Relaxed structures from a DFT study of Sc on Mo's site at the top of the slip by 1/2[11-1] on (112) in Mo (Im-3m)

They can include metastable forms and reference structures, such as a clean host or a free molecule. Learned potentials proposed many of the starting structures, and made any amorphous part.

A guest at one site (Mo101Sc), relaxed in r2SCAN with the slip held:
102
Lattice="0 -8.9119 0 8.1861 4.4559 0 0.6458 -2.228 22.0509" pbc="T T T"
Mo 0.909 -6.685 0.541
Mo 3.638 -6.684 0.541
Mo 0.91 -2.227 0.541
Mo 3.637 -2.228 0.541
Mo 6.368 -2.228 0.541
Mo 6.368 2.229 0.54
Mo 1.817 -4.457 1.823
Mo 4.548 -4.457 1.826
Mo 7.274 -4.456 1.825
Mo 1.821 0 1.83
Mo 4.55 0.001 1.827
Mo 7.276 0.001 1.826
Mo 2.73 -6.688 3.113
Mo 2.73 -2.224 3.113
Mo 5.455 -2.224 3.11
Mo 8.188 -2.229 3.11
Mo 5.455 2.225 3.112
Mo 8.187 2.229 3.109
Mo 0.908 -8.912 4.394
Mo 0.91 -4.456 4.394
Mo 3.635 -4.455 4.385
Mo 6.372 -4.457 4.398
Mo 3.635 0 4.411
Mo 6.37 0 4.401
Mo 1.818 -6.682 5.68
Mo 4.552 -6.682 5.683
Mo 1.818 -2.229 5.681
Mo 4.554 -2.232 5.683
Mo 7.271 -2.24 5.667
Mo 7.274 2.241 5.67
Mo 2.733 -4.456 6.933
Mo 5.418 -4.455 6.931
Mo 8.188 0 6.946
Mo 8.186 -4.456 6.976
Mo 2.738 -0.001 6.955
Mo 5.481 0.001 6.955
Mo 3.646 -6.7 8.249
Mo 0.897 -6.648 8.224
Mo 0.896 -2.265 8.226
Mo 3.646 -2.211 8.249
Mo 6.373 -2.244 8.238
Mo 6.372 2.244 8.237
Mo 1.819 -4.453 9.485
Mo 4.493 -4.456 9.522
Mo 7.087 -4.459 9.518
Mo 4.736 0.004 9.524
Mo 7.322 -0.003 9.547
Sc 1.83 -8.913 9.619
Mo 4.277 -6.68 11.039
Mo 4.27 -2.231 11.039
Mo 7.034 -2.225 11.037
Mo 7.03 2.223 11.039
Mo 1.548 -6.567 11.071
Mo 1.547 -2.344 11.076
Mo 2.475 -4.456 12.322
Mo 5.197 -4.457 12.318
Mo 7.947 -4.456 12.314
Mo 5.183 0 12.31
Mo 2.46 -8.91 12.388
Mo 7.9 -0.001 12.355
Mo 0.641 -6.673 13.625
Mo 3.383 -6.681 13.626
Mo 6.1 -6.68 13.609
Mo 0.64 -2.238 13.626
Mo 3.382 -2.231 13.626
Mo 6.1 -2.233 13.607
Mo 1.558 -8.912 14.885
Mo 1.553 -4.457 14.895
Mo 4.283 -4.456 14.882
Mo 7.014 -4.455 14.88
Mo 4.292 0 14.885
Mo 7.003 0 14.887
Mo 2.465 -6.686 16.174
Mo 5.195 -6.682 16.173
Mo 2.464 -2.226 16.174
Mo 5.194 -2.23 16.173
Mo 7.921 -2.231 16.17
Mo 7.921 2.23 16.17
Mo 0.645 -8.912 17.459
Mo 3.374 -8.912 17.455
Mo 0.644 -4.455 17.457
Mo 3.376 -4.456 17.458
Mo 6.105 -4.456 17.456
Mo 6.102 -0.001 17.457
Mo 1.555 -6.683 18.743
Mo 4.285 -6.682 18.742
Mo 7.013 -6.684 18.744
Mo 1.554 -2.229 18.742
Mo 4.284 -2.23 18.743
Mo 7.013 -2.228 18.744
Mo 2.465 -8.911 20.027
Mo 2.465 -4.456 20.027
Mo 5.195 -4.456 20.026
Mo 7.923 -4.456 20.024
Mo 5.193 0.001 20.026
Mo 7.921 -0.001 20.027
Mo 0.646 -6.684 21.309
Mo 3.374 -6.683 21.31
Mo 6.102 -6.684 21.308
Mo 0.648 -2.228 21.311
Mo 3.375 -2.228 21.309
Mo 6.103 -2.229 21.309

A guest at one site (Mo101Sc), relaxed in r2SCAN with the slip held:
102
Lattice="0 -8.9119 0 8.1861 4.4559 0 0.6458 -2.228 22.0509" pbc="T T T"
Mo 0.91 -6.685 0.544
Mo 3.642 -6.684 0.537
Mo 0.908 -2.228 0.539
Mo 3.64 -2.228 0.541
Mo 6.363 -2.228 0.539
Mo 6.367 2.229 0.54
Mo 1.822 -4.458 1.827
Mo 4.543 -4.459 1.824
Mo 7.278 -4.456 1.824
Mo 1.822 0.002 1.828
Mo 4.543 0.003 1.825
Mo 7.279 0 1.824
Mo 2.721 -6.684 3.125
Mo 2.729 -2.229 3.108
Mo 5.464 -2.228 3.11
Mo 8.18 -2.228 3.102
Mo 5.46 2.228 3.117
Mo 8.189 2.228 3.112
Mo 0.909 -8.918 4.395
Mo 6.36 -4.451 4.388
Mo 0.91 -4.45 4.395
Mo 3.644 -4.449 4.394
Mo 3.645 -0.008 4.394
Mo 6.361 -0.004 4.387
Mo 1.828 -6.684 5.647
Mo 4.548 -6.683 5.687
Mo 1.828 -2.229 5.676
Mo 4.534 -2.227 5.673
Mo 7.278 -2.229 5.693
Mo 7.271 2.228 5.686
Mo 5.463 -4.459 6.949
Mo 8.175 -4.493 6.934
Mo 5.464 0.002 6.948
Mo 8.174 0.037 6.933
Mo 2.734 -4.465 6.964
Mo 2.734 0.01 6.963
Mo 0.91 -2.229 8.248
Mo 3.671 -2.229 8.22
Mo 6.294 -2.229 8.245
Mo 6.37 2.228 8.247
Sc 0.884 -6.683 8.306
Mo 3.7 -6.683 8.265
Mo 4.55 -4.467 9.543
Mo 7.265 -4.461 9.532
Mo 4.55 0.011 9.54
Mo 7.259 0.003 9.533
Mo 1.838 -9.015 9.572
Mo 1.825 -4.351 9.571
Mo 4.249 -2.227 11.023
Mo 7.018 -2.232 11.042
Mo 7.007 2.229 11.044
Mo 1.587 -6.681 11.061
Mo 4.302 -6.686 11.062
Mo 1.542 -2.227 11.081
Mo 2.465 -8.906 12.34
Mo 2.468 -4.462 12.339
Mo 5.193 -4.457 12.326
Mo 7.919 -4.448 12.324
Mo 5.196 -0.001 12.325
Mo 7.92 -0.007 12.322
Mo 0.647 -6.684 13.612
Mo 3.381 -6.685 13.618
Mo 6.109 -6.683 13.617
Mo 0.643 -2.229 13.625
Mo 3.37 -2.228 13.613
Mo 6.096 -2.227 13.603
Mo 1.555 -8.909 14.886
Mo 1.554 -4.458 14.885
Mo 4.287 -4.456 14.886
Mo 7.012 -4.454 14.883
Mo 4.286 0 14.884
Mo 7.011 -0.004 14.884
Mo 2.465 -6.684 16.169
Mo 5.195 -6.684 16.17
Mo 2.465 -2.228 16.169
Mo 5.193 -2.229 16.165
Mo 7.921 -2.228 16.163
Mo 7.922 2.228 16.169
Mo 0.645 -8.911 17.456
Mo 3.375 -8.913 17.456
Mo 0.646 -4.457 17.456
Mo 3.374 -4.455 17.454
Mo 6.104 -4.455 17.455
Mo 6.104 -0.001 17.455
Mo 1.556 -6.684 18.739
Mo 4.285 -6.684 18.74
Mo 7.012 -6.685 18.741
Mo 1.555 -2.229 18.739
Mo 4.285 -2.228 18.74
Mo 7.012 -2.227 18.742
Mo 2.465 -8.912 20.023
Mo 2.465 -4.456 20.025
Mo 5.192 -4.456 20.023
Mo 7.925 -4.456 20.024
Mo 5.192 0 20.026
Mo 7.923 0 20.024
Mo 0.645 -6.685 21.308
Mo 3.373 -6.684 21.306
Mo 6.106 -6.683 21.305
Mo 0.645 -2.227 21.308
Mo 3.373 -2.228 21.305
Mo 6.105 -2.229 21.305

A guest at one site (Mo101Sc), relaxed in r2SCAN with the slip held:
102
Lattice="0 -8.9119 0 8.1861 4.4559 0 0.6458 -2.228 22.0509" pbc="T T T"
Mo 0.911 -6.685 0.538
Mo 3.64 -6.685 0.541
Mo 0.911 -2.227 0.538
Mo 3.641 -2.227 0.542
Mo 6.364 -2.226 0.538
Mo 6.364 2.226 0.538
Mo 1.822 -4.455 1.829
Mo 4.549 -4.457 1.823
Mo 7.28 -4.456 1.823
Mo 1.814 0.001 1.815
Mo 4.543 -0.001 1.838
Mo 7.28 0 1.833
Mo 2.728 -6.677 3.11
Mo 2.728 -2.235 3.11
Mo 5.465 -2.236 3.109
Mo 8.18 -2.232 3.102
Mo 5.464 2.235 3.109
Mo 8.18 2.233 3.102
Mo 3.648 0 4.347
Mo 0.904 -8.913 4.402
Mo 0.906 -4.456 4.409
Mo 3.648 -4.456 4.396
Mo 6.355 -4.455 4.39
Mo 6.369 0.001 4.399
Mo 4.555 -6.685 5.693
Mo 1.807 -6.637 5.66
Mo 1.807 -2.274 5.661
Mo 4.554 -2.226 5.691
Mo 7.282 -2.228 5.683
Mo 7.282 2.227 5.683
Mo 2.728 -4.455 6.97
Mo 5.472 -4.455 6.956
Mo 8.141 -4.456 6.951
Sc 2.731 -0.001 6.967
Mo 5.506 0 6.963
Mo 8.167 0 6.966
Mo 0.904 -6.688 8.256
Mo 3.647 -6.642 8.283
Mo 3.649 -2.27 8.287
Mo 0.899 -2.224 8.256
Mo 6.365 -2.226 8.259
Mo 6.366 2.226 8.26
Mo 1.782 -4.456 9.544
Mo 4.583 -4.458 9.52
Mo 7.282 -4.453 9.538
Mo 4.544 0.002 9.531
Mo 7.295 -0.001 9.549
Mo 1.801 -8.914 9.594
Mo 7.011 -2.226 11.048
Mo 7.007 2.23 11.047
Mo 1.563 -6.665 11.055
Mo 4.28 -6.698 11.055
Mo 1.569 -2.248 11.054
Mo 4.276 -2.216 11.055
Mo 2.461 -8.912 12.338
Mo 2.468 -4.456 12.331
Mo 5.188 -4.456 12.316
Mo 7.925 -4.457 12.314
Mo 5.197 0.001 12.321
Mo 7.922 0 12.327
Mo 0.644 -6.683 13.615
Mo 3.377 -6.685 13.614
Mo 6.104 -6.684 13.611
Mo 0.643 -2.229 13.613
Mo 3.377 -2.226 13.614
Mo 6.103 -2.229 13.61
Mo 1.554 -8.912 14.88
Mo 1.556 -4.456 14.882
Mo 4.286 -4.456 14.882
Mo 7.01 -4.456 14.877
Mo 4.286 0 14.883
Mo 7.012 0 14.881
Mo 2.464 -6.684 16.168
Mo 5.194 -6.683 16.167
Mo 2.463 -2.228 16.167
Mo 5.194 -2.228 16.169
Mo 7.923 -2.228 16.166
Mo 7.923 2.228 16.167
Mo 0.644 -8.911 17.454
Mo 3.374 -8.911 17.453
Mo 0.645 -4.457 17.454
Mo 3.374 -4.456 17.453
Mo 6.105 -4.456 17.452
Mo 6.104 -0.001 17.453
Mo 1.555 -6.684 18.739
Mo 4.285 -6.683 18.739
Mo 7.011 -6.685 18.738
Mo 1.557 -2.228 18.739
Mo 4.285 -2.228 18.736
Mo 7.011 -2.228 18.741
Mo 2.466 -8.912 20.023
Mo 2.465 -4.456 20.022
Mo 5.192 -4.456 20.021
Mo 7.923 -4.456 20.021
Mo 5.192 0 20.022
Mo 7.924 0.001 20.021
Mo 0.646 -6.684 21.305
Mo 3.373 -6.683 21.306
Mo 6.104 -6.684 21.306
Mo 0.643 -2.228 21.304
Mo 3.375 -2.229 21.31
Mo 6.106 -2.228 21.302

A guest at one site (Mo101Sc), relaxed in r2SCAN with the slip held:
102
Lattice="0 -8.9119 0 8.1861 4.4559 0 0.6458 -2.228 22.0509" pbc="T T T"
Sc 0.91 -6.684 0.543
Mo 3.686 -6.684 0.548
Mo 0.91 -2.228 0.544
Mo 3.657 -2.229 0.535
Mo 6.319 -2.228 0.54
Mo 6.348 2.229 0.554
Mo 4.542 -4.455 1.842
Mo 7.269 -4.452 1.832
Mo 4.541 0 1.841
Mo 7.269 -0.004 1.833
Mo 1.833 -4.41 1.855
Mo 1.832 -0.047 1.856
Mo 2.73 -6.683 3.123
Mo 2.732 -2.227 3.115
Mo 5.454 -2.228 3.125
Mo 5.469 2.228 3.134
Mo 8.176 2.228 3.129
Mo 8.181 -2.228 3.166
Mo 0.91 -8.919 4.416
Mo 3.644 -4.461 4.422
Mo 6.36 -4.463 4.416
Mo 0.911 -4.448 4.416
Mo 3.644 0.005 4.422
Mo 6.36 0.007 4.416
Mo 1.825 -6.684 5.709
Mo 4.544 -6.684 5.704
Mo 1.818 -2.228 5.696
Mo 4.545 -2.228 5.693
Mo 7.278 -2.228 5.689
Mo 7.276 2.228 5.703
Mo 2.727 -4.456 6.973
Mo 5.46 -4.453 6.972
Mo 8.185 -4.455 6.968
Mo 2.728 0 6.973
Mo 5.46 -0.003 6.972
Mo 8.184 -0.001 6.967
Mo 0.907 -6.684 8.253
Mo 3.644 -6.683 8.259
Mo 0.909 -2.228 8.259
Mo 3.638 -2.228 8.26
Mo 6.366 -2.228 8.262
Mo 6.366 2.227 8.257
Mo 1.82 -8.909 9.535
Mo 1.817 -4.457 9.536
Mo 4.547 -4.457 9.537
Mo 7.277 -4.455 9.539
Mo 4.548 0 9.541
Mo 7.279 -0.002 9.54
Mo 1.555 -6.684 11.038
Mo 4.281 -6.683 11.041
Mo 1.558 -2.228 11.037
Mo 4.286 -2.228 11.039
Mo 7.01 -2.229 11.042
Mo 7.014 2.228 11.038
Mo 2.464 -8.913 12.312
Mo 2.464 -4.455 12.317
Mo 5.192 -4.456 12.316
Mo 7.924 -4.457 12.316
Mo 5.193 0 12.318
Mo 7.924 0.001 12.316
Mo 0.646 -6.685 13.604
Mo 3.373 -6.685 13.601
Mo 6.104 -6.684 13.601
Mo 0.646 -2.227 13.603
Mo 3.373 -2.227 13.602
Mo 6.104 -2.228 13.602
Mo 1.557 -8.912 14.875
Mo 1.554 -4.456 14.872
Mo 4.285 -4.456 14.872
Mo 7.01 -4.456 14.871
Mo 4.286 0 14.869
Mo 7.012 0 14.872
Mo 2.467 -6.685 16.16
Mo 5.19 -6.686 16.157
Mo 2.467 -2.227 16.16
Mo 5.19 -2.226 16.157
Mo 7.924 -2.229 16.156
Mo 7.924 2.229 16.156
Mo 0.64 -8.912 17.435
Mo 0.648 -4.456 17.45
Mo 3.375 -4.456 17.443
Mo 6.106 -4.456 17.442
Mo 3.371 -8.912 17.456
Mo 6.107 0 17.453
Mo 1.555 -6.678 18.73
Mo 4.291 -6.677 18.729
Mo 7.007 -6.678 18.723
Mo 1.553 -2.235 18.73
Mo 4.291 -2.235 18.73
Mo 7.007 -2.233 18.723
Mo 2.472 -8.912 19.972
Mo 2.474 -4.456 20.016
Mo 5.183 -4.456 20.01
Mo 7.918 -4.456 20.02
Mo 5.197 0 20.019
Mo 7.918 -0.001 20.03
Mo 3.383 -6.687 21.308
Mo 6.109 -6.685 21.301
Mo 0.632 -6.638 21.284
Mo 0.632 -2.273 21.285
Mo 3.382 -2.225 21.307
Mo 6.108 -2.229 21.301

A guest at one site (Mo101Sc), relaxed in r2SCAN with the slip held:
102
Lattice="0 -8.9119 0 8.1861 4.4559 0 0.6458 -2.228 22.0509" pbc="T T T"
Mo 6.359 -2.225 0.546
Mo 6.359 2.225 0.546
Mo 0.923 -6.73 0.569
Mo 3.632 -6.684 0.554
Mo 0.923 -2.183 0.568
Mo 3.633 -2.228 0.555
Mo 1.822 -4.456 1.836
Mo 4.559 -4.456 1.846
Mo 7.267 -4.457 1.841
Mo 1.823 0 1.827
Mo 4.545 0 1.838
Mo 7.27 0 1.882
Mo 2.734 -6.678 3.134
Mo 2.735 -2.234 3.134
Mo 5.451 -2.235 3.129
Mo 8.186 -2.235 3.128
Mo 5.451 2.235 3.129
Mo 8.187 2.235 3.127
Mo 0.908 -8.912 4.409
Mo 0.915 -4.456 4.423
Mo 3.636 -4.456 4.416
Mo 6.366 -4.456 4.416
Mo 3.635 -0.001 4.407
Mo 6.37 0 4.403
Mo 1.818 -6.683 5.7
Mo 4.55 -6.686 5.701
Mo 1.818 -2.229 5.701
Mo 4.551 -2.226 5.701
Mo 7.275 -2.227 5.697
Mo 7.275 2.227 5.697
Mo 2.732 -4.456 6.971
Mo 5.457 -4.456 6.968
Mo 8.187 -4.456 6.969
Mo 2.73 0 6.97
Mo 5.455 0 6.972
Mo 8.183 0 6.967
Mo 0.908 -6.683 8.255
Mo 3.637 -6.683 8.26
Mo 0.91 -2.229 8.255
Mo 3.639 -2.229 8.259
Mo 6.367 -2.228 8.259
Mo 6.368 2.228 8.259
Mo 1.818 -8.913 9.532
Mo 1.816 -4.455 9.533
Mo 4.55 -4.457 9.535
Mo 7.276 -4.457 9.534
Mo 4.55 0.001 9.534
Mo 7.277 0.002 9.538
Mo 1.555 -6.686 11.032
Mo 4.282 -6.685 11.036
Mo 1.556 -2.227 11.036
Mo 4.282 -2.227 11.035
Mo 7.016 -2.229 11.037
Mo 7.014 2.229 11.038
Mo 2.464 -8.912 12.312
Mo 2.464 -4.456 12.311
Mo 5.193 -4.455 12.311
Mo 7.922 -4.455 12.315
Mo 5.195 0 12.311
Mo 7.923 -0.001 12.315
Mo 0.649 -6.684 13.603
Mo 3.377 -6.684 13.598
Mo 6.102 -6.684 13.601
Mo 0.645 -2.228 13.601
Mo 3.375 -2.228 13.602
Mo 6.1 -2.228 13.599
Mo 1.557 -8.911 14.873
Mo 1.557 -4.457 14.873
Mo 4.281 -4.458 14.869
Mo 7.014 -4.455 14.869
Mo 4.282 0.002 14.87
Mo 7.014 -0.001 14.87
Mo 7.917 -2.228 16.147
Mo 2.462 -6.684 16.168
Mo 5.197 -6.683 16.164
Mo 2.466 -2.228 16.155
Mo 5.196 -2.228 16.154
Mo 7.924 2.228 16.161
Mo 0.645 -8.919 17.443
Mo 3.381 -8.919 17.442
Mo 6.097 -4.45 17.436
Mo 0.645 -4.449 17.442
Mo 3.381 -4.449 17.442
Mo 6.098 -0.005 17.436
Mo 1.561 -6.684 18.688
Mo 4.287 -6.684 18.732
Mo 7.009 -6.684 18.744
Mo 1.564 -2.227 18.729
Mo 4.273 -2.228 18.724
Mo 7.01 -2.228 18.734
Mo 2.473 -8.909 20.024
Mo 2.473 -4.459 20.024
Mo 5.199 -4.456 20.016
Mo 7.908 -4.501 20.002
Mo 5.199 0 20.016
Mo 7.909 0.046 20.001
Sc 0.646 -6.684 21.311
Mo 3.422 -6.684 21.314
Mo 6.084 -6.683 21.32
Mo 0.646 -2.228 21.311
Mo 3.393 -2.228 21.302
Mo 6.056 -2.228 21.308
